Relaxed structures from a DFT study of an adlayer of CH3O on Mo/N-terminated β-Mo2N(001)

They can include metastable forms and reference structures, such as a clean host or a free molecule. Learned potentials proposed many of the starting structures, and made any amorphous part.

A slab (C10H30Mo72N36O10), relaxed in rev-vdW-DF2 with the first 72 atoms held:
158
Lattice="12.0037 0 0 -3.0009 9.0027 0 0 0 27.5" pbc="T T F"
Mo 1.511 1.5 6
Mo 7.512 1.5 6
Mo -1.49 4.501 6
Mo 4.511 4.501 6
Mo 1.51 7.502 6
Mo 7.512 7.502 6
N 0.01 0 6.094
N 6.012 0 6.094
N 3.011 3.001 6.094
N 9.013 3.001 6.094
N 0.01 6.002 6.094
N 6.012 6.002 6.094
Mo 4.511 1.5 6.189
Mo 10.513 1.5 6.189
Mo 1.511 4.501 6.189
Mo 7.512 4.501 6.189
Mo -1.49 7.502 6.189
Mo 4.511 7.502 6.189
Mo 3.011 0 7.997
Mo 9.013 0 7.997
Mo 0.01 3.001 7.997
Mo 6.012 3.001 7.997
Mo 3.011 6.002 7.997
Mo 9.013 6.002 7.997
N 1.511 1.5 8.091
N 7.512 1.5 8.091
N -1.49 4.501 8.091
N 4.511 4.501 8.091
N 1.51 7.502 8.091
N 7.512 7.502 8.091
Mo 0.01 0 8.185
Mo 6.012 0 8.185
Mo 3.011 3.001 8.185
Mo 9.013 3.001 8.185
Mo 0.01 6.002 8.185
Mo 6.012 6.002 8.185
Mo 4.511 1.5 9.993
Mo 10.513 1.5 9.993
Mo 1.511 4.501 9.993
Mo 7.512 4.501 9.993
Mo -1.49 7.502 9.993
Mo 4.511 7.502 9.993
N 3.011 0 10.088
N 9.013 0 10.088
N 0.01 3.001 10.088
N 6.012 3.001 10.088
N 3.011 6.002 10.088
N 9.013 6.002 10.088
Mo 1.511 1.5 10.182
Mo 7.512 1.5 10.182
Mo -1.49 4.501 10.182
Mo 4.511 4.501 10.182
Mo 1.51 7.502 10.182
Mo 7.512 7.502 10.182
Mo 0.01 0 11.99
Mo 6.012 0 11.99
Mo 3.011 3.001 11.99
Mo 9.013 3.001 11.99
Mo 0.01 6.002 11.99
Mo 6.012 6.002 11.99
N 4.511 1.5 12.084
N 10.513 1.5 12.084
N 1.511 4.501 12.084
N 7.512 4.501 12.084
N -1.49 7.502 12.084
N 4.511 7.502 12.084
Mo 3.011 0 12.178
Mo 9.013 0 12.178
Mo 0.01 3.001 12.178
Mo 6.012 3.001 12.178
Mo 3.011 6.002 12.178
Mo 9.013 6.002 12.178
Mo 4.481 4.513 14.012
N 5.988 6.005 14.016
N 8.995 8.992 14.024
N 6.018 0.009 14.086
Mo 1.502 1.479 14.138
Mo 7.551 1.463 14.063
N 3.01 2.981 14.063
N 9.023 3.019 14.075
Mo -1.482 4.506 14.144
N 0.024 6.009 14.121
Mo 1.507 7.492 14.053
Mo 4.458 1.44 14.247
Mo 10.544 1.513 14.216
Mo 1.534 4.464 14.234
Mo 7.483 4.523 14.203
Mo -1.52 7.5 14.241
Mo 4.499 7.472 14.221
Mo 7.454 7.537 14.15
Mo 6.097 3.124 15.864
Mo 9.109 6.075 15.946
Mo 0.055 3.089 15.952
Mo 3.019 5.958 16.008
Mo 0.156 8.983 15.972
Mo 11.97 0.008 16.146
Mo 8.914 0.064 16.11
N 7.235 1.379 16.085
Mo 8.773 2.806 16.121
N 4.524 4.474 16.101
Mo 6.034 6.041 16.129
N 1.349 7.25 16.102
Mo 2.888 8.802 16.136
N 1.5 1.443 16.249
Mo 3.021 2.873 16.182
N 10.246 4.266 16.192
Mo -0.236 5.736 16.181
N 7.497 7.517 16.239
O 7.32 3.614 17.547
O -1.595 6.55 17.625
O 4.452 8.313 17.576
O 4.462 0.236 17.711
O 9.26 1.585 17.707
O 0.345 4.287 17.668
O 2.84 5.827 17.94
O 6.085 6.005 18.025
O 3.273 2.802 18.064
O 8.902 8.969 18.084
H 11.095 2.184 18.479
H 1.756 7.361 18.606
H 1.229 1.428 18.695
C 10.069 1.957 18.797
H 6.504 2.137 18.768
C 6.901 3.161 18.819
H 7.49 7.316 18.799
C 1.249 8.321 18.788
H 4.322 4.716 18.862
H 0.173 8.125 18.897
C 4.542 8.688 18.941
C 0.669 4.221 19.038
C -1.732 6.144 18.974
C 7.005 6.345 19.016
C 0.747 0.507 19.055
H 7.657 0.768 19.061
H 9.995 5.077 19.054
C 3.607 5.518 19.072
H 7.782 5.568 19.083
H 1.514 3.542 19.186
H 6.104 3.832 19.179
C 3.603 2.326 19.337
H 9.649 2.863 19.271
H -1.468 8.785 19.324
H 4.647 1.993 19.368
H 0.955 5.217 19.4
H 4.171 6.391 19.419
H 5.422 8.207 19.393
H 10.093 1.145 19.542
H 7.731 3.185 19.545
H -0.786 6.3 19.514
H 9.497 6.757 19.455
H 3.646 8.358 19.483
H 2.973 1.474 19.63
H -0.191 3.863 19.633
H 1.612 8.766 19.731
H 2.933 5.201 19.888
H 0.181 0.734 19.978
H 6.494 6.397 19.998
H 3.465 3.126 20.084

A slab (C10H30Mo72N36O10), relaxed in rev-vdW-DF2 with the first 72 atoms held:
158
Lattice="12.0037 0 0 -3.0009 9.0027 0 0 0 27.5" pbc="T T F"
Mo 1.511 1.5 6
Mo 7.512 1.5 6
Mo -1.49 4.501 6
Mo 4.511 4.501 6
Mo 1.51 7.502 6
Mo 7.512 7.502 6
N 0.01 0 6.094
N 6.012 0 6.094
N 3.011 3.001 6.094
N 9.013 3.001 6.094
N 0.01 6.002 6.094
N 6.012 6.002 6.094
Mo 4.511 1.5 6.189
Mo 10.513 1.5 6.189
Mo 1.511 4.501 6.189
Mo 7.512 4.501 6.189
Mo -1.49 7.502 6.189
Mo 4.511 7.502 6.189
Mo 3.011 0 7.997
Mo 9.013 0 7.997
Mo 0.01 3.001 7.997
Mo 6.012 3.001 7.997
Mo 3.011 6.002 7.997
Mo 9.013 6.002 7.997
N 1.511 1.5 8.091
N 7.512 1.5 8.091
N -1.49 4.501 8.091
N 4.511 4.501 8.091
N 1.51 7.502 8.091
N 7.512 7.502 8.091
Mo 0.01 0 8.185
Mo 6.012 0 8.185
Mo 3.011 3.001 8.185
Mo 9.013 3.001 8.185
Mo 0.01 6.002 8.185
Mo 6.012 6.002 8.185
Mo 4.511 1.5 9.993
Mo 10.513 1.5 9.993
Mo 1.511 4.501 9.993
Mo 7.512 4.501 9.993
Mo -1.49 7.502 9.993
Mo 4.511 7.502 9.993
N 3.011 0 10.088
N 9.013 0 10.088
N 0.01 3.001 10.088
N 6.012 3.001 10.088
N 3.011 6.002 10.088
N 9.013 6.002 10.088
Mo 1.511 1.5 10.182
Mo 7.512 1.5 10.182
Mo -1.49 4.501 10.182
Mo 4.511 4.501 10.182
Mo 1.51 7.502 10.182
Mo 7.512 7.502 10.182
Mo 0.01 0 11.99
Mo 6.012 0 11.99
Mo 3.011 3.001 11.99
Mo 9.013 3.001 11.99
Mo 0.01 6.002 11.99
Mo 6.012 6.002 11.99
N 4.511 1.5 12.084
N 10.513 1.5 12.084
N 1.511 4.501 12.084
N 7.512 4.501 12.084
N -1.49 7.502 12.084
N 4.511 7.502 12.084
Mo 3.011 0 12.178
Mo 9.013 0 12.178
Mo 0.01 3.001 12.178
Mo 6.012 3.001 12.178
Mo 3.011 6.002 12.178
Mo 9.013 6.002 12.178
N 3 2.983 14.014
Mo 4.491 4.5 14.046
N 5.993 5.994 14.024
N 8.989 8.983 14.02
N 6.022 0.009 14.085
Mo 1.519 1.473 14.076
Mo 7.554 1.471 14.092
N 9.026 3.016 14.098
Mo -1.495 4.517 14.136
N 0.02 6.016 14.134
Mo 1.516 7.496 14.13
Mo 4.478 1.478 14.24
Mo 10.543 1.505 14.202
Mo 1.535 4.502 14.238
Mo 7.487 4.496 14.232
Mo -1.522 7.504 14.243
Mo 4.495 7.473 14.208
Mo 7.453 7.525 14.167
Mo 0.057 3.081 15.891
Mo 6.11 3.103 15.918
Mo 3.148 0.019 15.984
Mo 2.977 5.997 16.042
Mo 9.104 6.061 15.965
Mo 11.976 0.02 16.132
Mo 8.924 0.051 16.109
N 7.234 1.354 16.108
Mo 3.015 2.966 16.125
N 4.529 4.471 16.133
Mo 5.996 6.031 16.148
Mo 2.844 8.802 16.126
N 1.512 1.477 16.173
Mo 8.804 2.754 16.156
N 10.254 4.244 16.184
Mo -0.257 5.725 16.196
N 1.304 7.257 16.198
N 7.505 7.505 16.267
O 4.446 8.19 17.464
O 7.439 3.559 17.594
O 0.419 4.22 17.634
O 4.503 0.44 17.667
O 9.354 1.367 17.731
O -1.632 6.461 17.671
O 3.089 2.956 18.041
O 3.006 5.88 17.97
O 0.069 0.059 18.05
O 6.056 5.939 18.069
H 1.491 1.491 18.59
H 5.012 2.647 18.688
H 10.705 3.691 18.685
H 4.474 4.358 18.7
H 7.465 7.328 18.702
C -0.215 3.837 18.835
H 7.957 5.624 18.78
C 1.083 0.517 18.904
C 4.162 3.317 18.881
H 1.211 6.227 18.944
C 7.107 6.307 18.918
C 4.4 8.289 18.869
H -1.086 8.802 18.91
C 7.382 3.242 18.968
C 4.365 0.253 19.063
C 9.795 1.176 19.067
H 7.151 2.176 19.132
C 2.201 5.756 19.092
C -1.756 6.441 19.08
H 7.38 0.338 19.195
H 0.238 2.9 19.187
H 3.505 7.785 19.238
H 9.971 0.111 19.253
H 10.736 1.698 19.254
H 2.047 4.695 19.337
H 5.271 7.796 19.316
H 1.147 8.204 19.314
H 3.55 0.886 19.438
H 8.352 3.47 19.442
H 9.519 7.199 19.393
H 6.609 3.852 19.457
H 9.909 5.462 19.454
H -0.784 6.674 19.547
H 5.286 0.555 19.584
H -0.066 4.592 19.62
H 9.042 1.532 19.786
H 0.694 0.592 19.94
H 3.862 3.197 19.939
H 2.691 6.237 19.963
H 6.78 6.245 19.974

A slab (C12H36Mo72N36O12), relaxed in rev-vdW-DF2 with the first 72 atoms held:
168
Lattice="12.0037 0 0 -3.0009 9.0027 0 0 0 27.5" pbc="T T F"
Mo 1.511 1.5 6
Mo 7.512 1.5 6
Mo -1.49 4.501 6
Mo 4.511 4.501 6
Mo 1.51 7.502 6
Mo 7.512 7.502 6
N 0.01 0 6.094
N 6.012 0 6.094
N 3.011 3.001 6.094
N 9.013 3.001 6.094
N 0.01 6.002 6.094
N 6.012 6.002 6.094
Mo 4.511 1.5 6.189
Mo 10.513 1.5 6.189
Mo 1.511 4.501 6.189
Mo 7.512 4.501 6.189
Mo -1.49 7.502 6.189
Mo 4.511 7.502 6.189
Mo 3.011 0 7.997
Mo 9.013 0 7.997
Mo 0.01 3.001 7.997
Mo 6.012 3.001 7.997
Mo 3.011 6.002 7.997
Mo 9.013 6.002 7.997
N 1.511 1.5 8.091
N 7.512 1.5 8.091
N -1.49 4.501 8.091
N 4.511 4.501 8.091
N 1.51 7.502 8.091
N 7.512 7.502 8.091
Mo 0.01 0 8.185
Mo 6.012 0 8.185
Mo 3.011 3.001 8.185
Mo 9.013 3.001 8.185
Mo 0.01 6.002 8.185
Mo 6.012 6.002 8.185
Mo 4.511 1.5 9.993
Mo 10.513 1.5 9.993
Mo 1.511 4.501 9.993
Mo 7.512 4.501 9.993
Mo -1.49 7.502 9.993
Mo 4.511 7.502 9.993
N 3.011 0 10.088
N 9.013 0 10.088
N 0.01 3.001 10.088
N 6.012 3.001 10.088
N 3.011 6.002 10.088
N 9.013 6.002 10.088
Mo 1.511 1.5 10.182
Mo 7.512 1.5 10.182
Mo -1.49 4.501 10.182
Mo 4.511 4.501 10.182
Mo 1.51 7.502 10.182
Mo 7.512 7.502 10.182
Mo 0.01 0 11.99
Mo 6.012 0 11.99
Mo 3.011 3.001 11.99
Mo 9.013 3.001 11.99
Mo 0.01 6.002 11.99
Mo 6.012 6.002 11.99
N 4.511 1.5 12.084
N 10.513 1.5 12.084
N 1.511 4.501 12.084
N 7.512 4.501 12.084
N -1.49 7.502 12.084
N 4.511 7.502 12.084
Mo 3.011 0 12.178
Mo 9.013 0 12.178
Mo 0.01 3.001 12.178
Mo 6.012 3.001 12.178
Mo 3.011 6.002 12.178
Mo 9.013 6.002 12.178
Mo 1.519 7.485 13.944
Mo 7.521 7.485 13.943
N 3.005 2.997 14.008
N 9.007 2.997 14.008
Mo -1.494 4.494 13.998
Mo 4.507 4.494 13.998
N 0.007 5.995 14.046
N 6.008 5.995 14.046
Mo 1.516 1.492 14.08
Mo 7.518 1.492 14.079
N 2.999 8.989 14.116
N 9 8.989 14.116
Mo 4.524 1.498 14.239
Mo 10.525 1.498 14.239
Mo 1.514 4.515 14.264
Mo 7.516 4.515 14.264
Mo -1.517 7.479 14.262
Mo 4.485 7.479 14.262
Mo 3.133 0.041 15.88
Mo 9.135 0.041 15.88
Mo -0.006 3.009 16.011
Mo 5.996 3.009 16.011
Mo 2.973 5.965 16.004
Mo 8.975 5.965 16.004
N 1.528 7.472 16.003
N 7.529 7.472 16.003
Mo 3.004 2.998 16.101
Mo 9.005 2.998 16.101
N -1.484 4.486 16.081
N 4.518 4.486 16.08
Mo -0.049 6.032 16.14
Mo 5.952 6.032 16.14
N 1.576 1.506 16.165
N 7.577 1.506 16.165
Mo 0.062 0.119 16.255
Mo 6.064 0.119 16.255
O 4.313 0.581 17.527
O 10.315 0.581 17.527
O 0.185 3.201 17.919
O 6.186 3.201 17.919
O 2.957 6.011 17.93
O 8.96 6.011 17.93
O 2.993 3.033 17.984
O 8.994 3.033 17.984
O -0.141 6.107 18.007
O 5.861 6.107 18.007
O -2.215 8.701 18.043
O 3.786 8.701 18.043
H 1.507 7.722 18.429
H 7.509 7.722 18.429
H -0.128 8.44 18.433
H 5.873 8.441 18.433
C 0.943 8.652 18.54
C 6.945 8.652 18.541
H 1.779 1.553 18.69
H 7.78 1.553 18.692
H 1.586 4.743 18.82
H 7.588 4.744 18.82
H 5.048 1.99 19.112
H 11.05 1.992 19.113
C 2.48 2.307 19.053
C 8.482 2.307 19.054
C -0.533 3.003 19.096
C 5.468 3.001 19.097
C 2.423 5.402 19.071
C 8.426 5.403 19.071
H 4.641 3.711 19.185
H 10.642 3.714 19.182
C -0.461 6.185 19.36
C 5.541 6.183 19.36
C -2.364 8.742 19.437
C 3.638 8.741 19.437
H 4.117 0.081 19.539
H 10.119 0.081 19.54
H -1.517 6.428 19.47
H 4.485 6.424 19.472
H 3.292 1.824 19.616
H 9.294 1.824 19.616
H 3.192 4.814 19.598
H 9.194 4.815 19.598
H 0.106 0.639 19.779
H 6.108 0.637 19.781
H 1.972 2.981 19.76
H 7.976 2.982 19.761
H 2.078 6.182 19.775
H 8.08 6.183 19.775
H 3.096 7.862 19.818
H 9.097 7.864 19.818
H -0.244 5.237 19.868
H 5.76 5.236 19.867
H 0.135 6.961 19.866
H 6.136 6.96 19.866
H -1.372 8.752 19.923
H 4.63 8.75 19.923
H 0.134 3.123 19.97
H 6.137 3.119 19.97

A slab (C12H36Mo72N36O12), relaxed in rev-vdW-DF2 with the first 72 atoms held:
168
Lattice="12.0037 0 0 -3.0009 9.0027 0 0 0 27.5" pbc="T T F"
Mo 1.511 1.5 6
Mo 7.512 1.5 6
Mo -1.49 4.501 6
Mo 4.511 4.501 6
Mo 1.51 7.502 6
Mo 7.512 7.502 6
N 0.01 0 6.094
N 6.012 0 6.094
N 3.011 3.001 6.094
N 9.013 3.001 6.094
N 0.01 6.002 6.094
N 6.012 6.002 6.094
Mo 4.511 1.5 6.189
Mo 10.513 1.5 6.189
Mo 1.511 4.501 6.189
Mo 7.512 4.501 6.189
Mo -1.49 7.502 6.189
Mo 4.511 7.502 6.189
Mo 3.011 0 7.997
Mo 9.013 0 7.997
Mo 0.01 3.001 7.997
Mo 6.012 3.001 7.997
Mo 3.011 6.002 7.997
Mo 9.013 6.002 7.997
N 1.511 1.5 8.091
N 7.512 1.5 8.091
N -1.49 4.501 8.091
N 4.511 4.501 8.091
N 1.51 7.502 8.091
N 7.512 7.502 8.091
Mo 0.01 0 8.185
Mo 6.012 0 8.185
Mo 3.011 3.001 8.185
Mo 9.013 3.001 8.185
Mo 0.01 6.002 8.185
Mo 6.012 6.002 8.185
Mo 4.511 1.5 9.993
Mo 10.513 1.5 9.993
Mo 1.511 4.501 9.993
Mo 7.512 4.501 9.993
Mo -1.49 7.502 9.993
Mo 4.511 7.502 9.993
N 3.011 0 10.088
N 9.013 0 10.088
N 0.01 3.001 10.088
N 6.012 3.001 10.088
N 3.011 6.002 10.088
N 9.013 6.002 10.088
Mo 1.511 1.5 10.182
Mo 7.512 1.5 10.182
Mo -1.49 4.501 10.182
Mo 4.511 4.501 10.182
Mo 1.51 7.502 10.182
Mo 7.512 7.502 10.182
Mo 0.01 0 11.99
Mo 6.012 0 11.99
Mo 3.011 3.001 11.99
Mo 9.013 3.001 11.99
Mo 0.01 6.002 11.99
Mo 6.012 6.002 11.99
N 4.511 1.5 12.084
N 10.513 1.5 12.084
N 1.511 4.501 12.084
N 7.512 4.501 12.084
N -1.49 7.502 12.084
N 4.511 7.502 12.084
Mo 3.011 0 12.178
Mo 9.013 0 12.178
Mo 0.01 3.001 12.178
Mo 6.012 3.001 12.178
Mo 3.011 6.002 12.178
Mo 9.013 6.002 12.178
N 0.014 0.001 14.025
N 6.016 0.001 14.025
Mo 1.494 1.511 14.035
Mo 7.496 1.511 14.034
N 3.008 3.001 14.044
N 9.01 3.001 14.045
Mo -1.492 4.507 14.02
Mo 4.51 4.507 14.02
N 0.013 6.002 14.033
N 6.014 6.002 14.033
Mo 1.515 7.508 13.987
Mo 7.517 7.508 13.987
Mo 4.496 1.493 14.264
Mo 10.498 1.493 14.264
Mo 1.52 4.487 14.256
Mo 7.522 4.487 14.256
Mo -1.461 7.511 14.258
Mo 4.541 7.511 14.258
Mo 0.005 2.975 15.992
Mo 6.007 2.975 15.992
Mo 3.046 5.989 15.968
Mo 9.048 5.989 15.969
Mo -0.017 8.986 15.998
Mo 5.985 8.986 15.997
N 1.509 1.513 16.125
N 7.511 1.513 16.125
N -1.465 4.512 16.1
N 4.537 4.512 16.1
Mo 0.069 5.992 16.13
Mo 6.071 5.993 16.129
N 1.532 7.508 16.059
N 7.533 7.508 16.059
Mo -3 9.001 16.119
Mo 3.002 9.001 16.119
Mo 3.022 3.008 16.158
Mo 9.024 3.008 16.158
O 3.052 0.025 17.926
O 9.054 0.025 17.926
O -0.091 3.011 17.927
O 5.911 3.011 17.927
O 3.107 6.101 17.891
O 9.108 6.101 17.892
O 3.031 3.019 18.045
O 9.033 3.019 18.044
O 0.214 5.959 18
O 6.215 5.96 18
O 2.887 8.978 17.984
O 8.888 8.978 17.984
H 1.322 1.699 18.635
H 7.325 1.699 18.635
H -1.562 4.724 18.603
H 4.44 4.723 18.602
H -1.368 7.756 18.653
H 4.634 7.755 18.651
H 1.686 7.586 18.826
H 7.688 7.585 18.826
H 1.464 4.629 18.887
H 7.466 4.63 18.884
C 0.511 2.332 18.988
C 6.514 2.333 18.988
C 3.759 5.491 18.966
C 9.76 5.491 18.966
C -0.63 8.465 19.011
C 5.372 8.464 19.01
C 2.352 8.388 19.126
C 8.353 8.389 19.127
H 3.81 1.526 19.181
H 9.807 1.526 19.184
C 0.724 5.381 19.161
C 6.726 5.38 19.159
C 3.484 2.562 19.289
C 9.486 2.563 19.29
H -0.218 1.721 19.527
H 5.785 1.722 19.529
H -1.682 6.237 19.547
H 4.321 6.236 19.546
H 1.876 0.246 19.608
H 7.876 0.244 19.607
H 4.809 0.13 19.725
H 10.809 0.13 19.724
H 0.898 3.058 19.72
H 6.902 3.058 19.719
H 4.312 3.178 19.654
H 10.316 3.177 19.653
H -0.074 4.901 19.747
H 5.928 4.899 19.744
H 3.036 5.04 19.659
H 9.037 5.04 19.66
H 0.063 7.942 19.69
H 6.064 7.941 19.689
H 1.19 6.144 19.805
H 7.191 6.143 19.805
H 3.149 7.983 19.768
H 9.15 7.984 19.769
H 2.678 2.611 20.037
H 8.68 2.617 20.038

A slab (C12H36Mo72N36O12), relaxed in rev-vdW-DF2 with the first 72 atoms held:
168
Lattice="12.0037 0 0 -3.0009 9.0027 0 0 0 27.5" pbc="T T F"
Mo 1.511 1.5 6
Mo 7.512 1.5 6
Mo -1.49 4.501 6
Mo 4.511 4.501 6
Mo 1.51 7.502 6
Mo 7.512 7.502 6
N 0.01 0 6.094
N 6.012 0 6.094
N 3.011 3.001 6.094
N 9.013 3.001 6.094
N 0.01 6.002 6.094
N 6.012 6.002 6.094
Mo 4.511 1.5 6.189
Mo 10.513 1.5 6.189
Mo 1.511 4.501 6.189
Mo 7.512 4.501 6.189
Mo -1.49 7.502 6.189
Mo 4.511 7.502 6.189
Mo 3.011 0 7.997
Mo 9.013 0 7.997
Mo 0.01 3.001 7.997
Mo 6.012 3.001 7.997
Mo 3.011 6.002 7.997
Mo 9.013 6.002 7.997
N 1.511 1.5 8.091
N 7.512 1.5 8.091
N -1.49 4.501 8.091
N 4.511 4.501 8.091
N 1.51 7.502 8.091
N 7.512 7.502 8.091
Mo 0.01 0 8.185
Mo 6.012 0 8.185
Mo 3.011 3.001 8.185
Mo 9.013 3.001 8.185
Mo 0.01 6.002 8.185
Mo 6.012 6.002 8.185
Mo 4.511 1.5 9.993
Mo 10.513 1.5 9.993
Mo 1.511 4.501 9.993
Mo 7.512 4.501 9.993
Mo -1.49 7.502 9.993
Mo 4.511 7.502 9.993
N 3.011 0 10.088
N 9.013 0 10.088
N 0.01 3.001 10.088
N 6.012 3.001 10.088
N 3.011 6.002 10.088
N 9.013 6.002 10.088
Mo 1.511 1.5 10.182
Mo 7.512 1.5 10.182
Mo -1.49 4.501 10.182
Mo 4.511 4.501 10.182
Mo 1.51 7.502 10.182
Mo 7.512 7.502 10.182
Mo 0.01 0 11.99
Mo 6.012 0 11.99
Mo 3.011 3.001 11.99
Mo 9.013 3.001 11.99
Mo 0.01 6.002 11.99
Mo 6.012 6.002 11.99
N 4.511 1.5 12.084
N 10.513 1.5 12.084
N 1.511 4.501 12.084
N 7.512 4.501 12.084
N -1.49 7.502 12.084
N 4.511 7.502 12.084
Mo 3.011 0 12.178
Mo 9.013 0 12.178
Mo 0.01 3.001 12.178
Mo 6.012 3.001 12.178
Mo 3.011 6.002 12.178
Mo 9.013 6.002 12.178
Mo 1.506 1.494 14.006
Mo 7.511 1.494 13.975
N 9.01 2.997 14.019
Mo -1.489 4.5 14.041
N 0.02 6.003 14.05
N 6.016 6.012 14.018
Mo 1.517 7.512 14.03
Mo 7.513 7.514 13.999
N 0.017 0.004 14.067
N 6.011 0.005 14.068
N 3.002 3.005 14.051
Mo 4.507 4.505 14.05
Mo 4.511 1.532 14.243
Mo 10.531 1.551 14.232
Mo 7.511 4.502 14.243
Mo -1.495 7.47 14.243
Mo 4.489 7.45 14.231
Mo 1.51 4.502 14.287
N 7.519 1.541 16.019
Mo 0.022 3.028 16.033
Mo 6.038 2.965 15.978
Mo 3 5.972 16.042
Mo 8.989 6.034 15.983
N 7.488 7.443 16.045
Mo 3.004 0.002 16.05
Mo 9.005 0.003 16.066
N 1.51 1.572 16.052
Mo 9.05 3.044 16.112
N 4.53 4.477 16.141
N 10.482 4.512 16.131
Mo 5.959 5.945 16.112
N 1.496 7.413 16.077
Mo 2.994 8.98 16.11
Mo 8.981 8.992 16.108
Mo 3.068 3.034 16.16
Mo -0.056 5.957 16.159
O 10.435 0.328 17.625
O 4.502 0.408 17.611
O -1.512 8.583 17.596
O 4.559 8.681 17.616
O 6.032 2.986 17.908
O 8.988 6.003 17.915
O -0.133 2.971 17.962
O 8.963 3.041 17.979
O 6.054 5.949 17.982
O 3.135 6.005 17.975
O 3.087 2.993 18.066
O -0.078 5.987 18.065
H 1.634 1.506 18.344
H 1.369 7.48 18.352
C 1.428 0.494 18.686
H 7.467 1.736 18.688
H 7.544 7.263 18.666
C 1.56 8.494 18.698
C 10.245 0.797 18.943
C 4.75 8.198 18.93
C 6.512 2.194 18.952
C 8.488 6.794 18.95
H 0.438 0.462 19.144
H 9.193 1.034 19.1
H 10.818 1.705 19.097
H 1.401 3.65 19.128
H 4.928 4.719 19.137
H 4.171 7.294 19.073
H 5.801 7.951 19.08
H 5.799 1.404 19.199
C 0.381 3.297 19.218
C 9.156 3.621 19.225
H 10.054 4.236 19.203
H 1.594 5.371 19.158
C 5.804 5.358 19.214
C 2.623 5.699 19.238
H 9.203 7.575 19.224
H 2.545 8.536 19.168
H 3.88 1.588 19.331
C 3.518 2.613 19.341
C -0.529 6.369 19.332
H -0.901 7.39 19.31
H 2.154 0.22 19.464
H 8.305 4.255 19.487
H 6.658 4.747 19.526
H 0.821 8.757 19.468
H 10.539 0.03 19.684
H 4.336 3.249 19.697
H -0.223 4.061 19.722
H 3.211 4.921 19.74
H -1.345 5.727 19.682
H 4.462 8.959 19.678
H 0.377 2.413 19.886
H 6.643 2.811 19.861
H 8.325 6.173 19.853
H 2.653 6.584 19.902
H 9.257 2.844 20.003
H 5.641 6.129 19.988
H 2.691 2.683 20.069
H 0.29 6.312 20.071
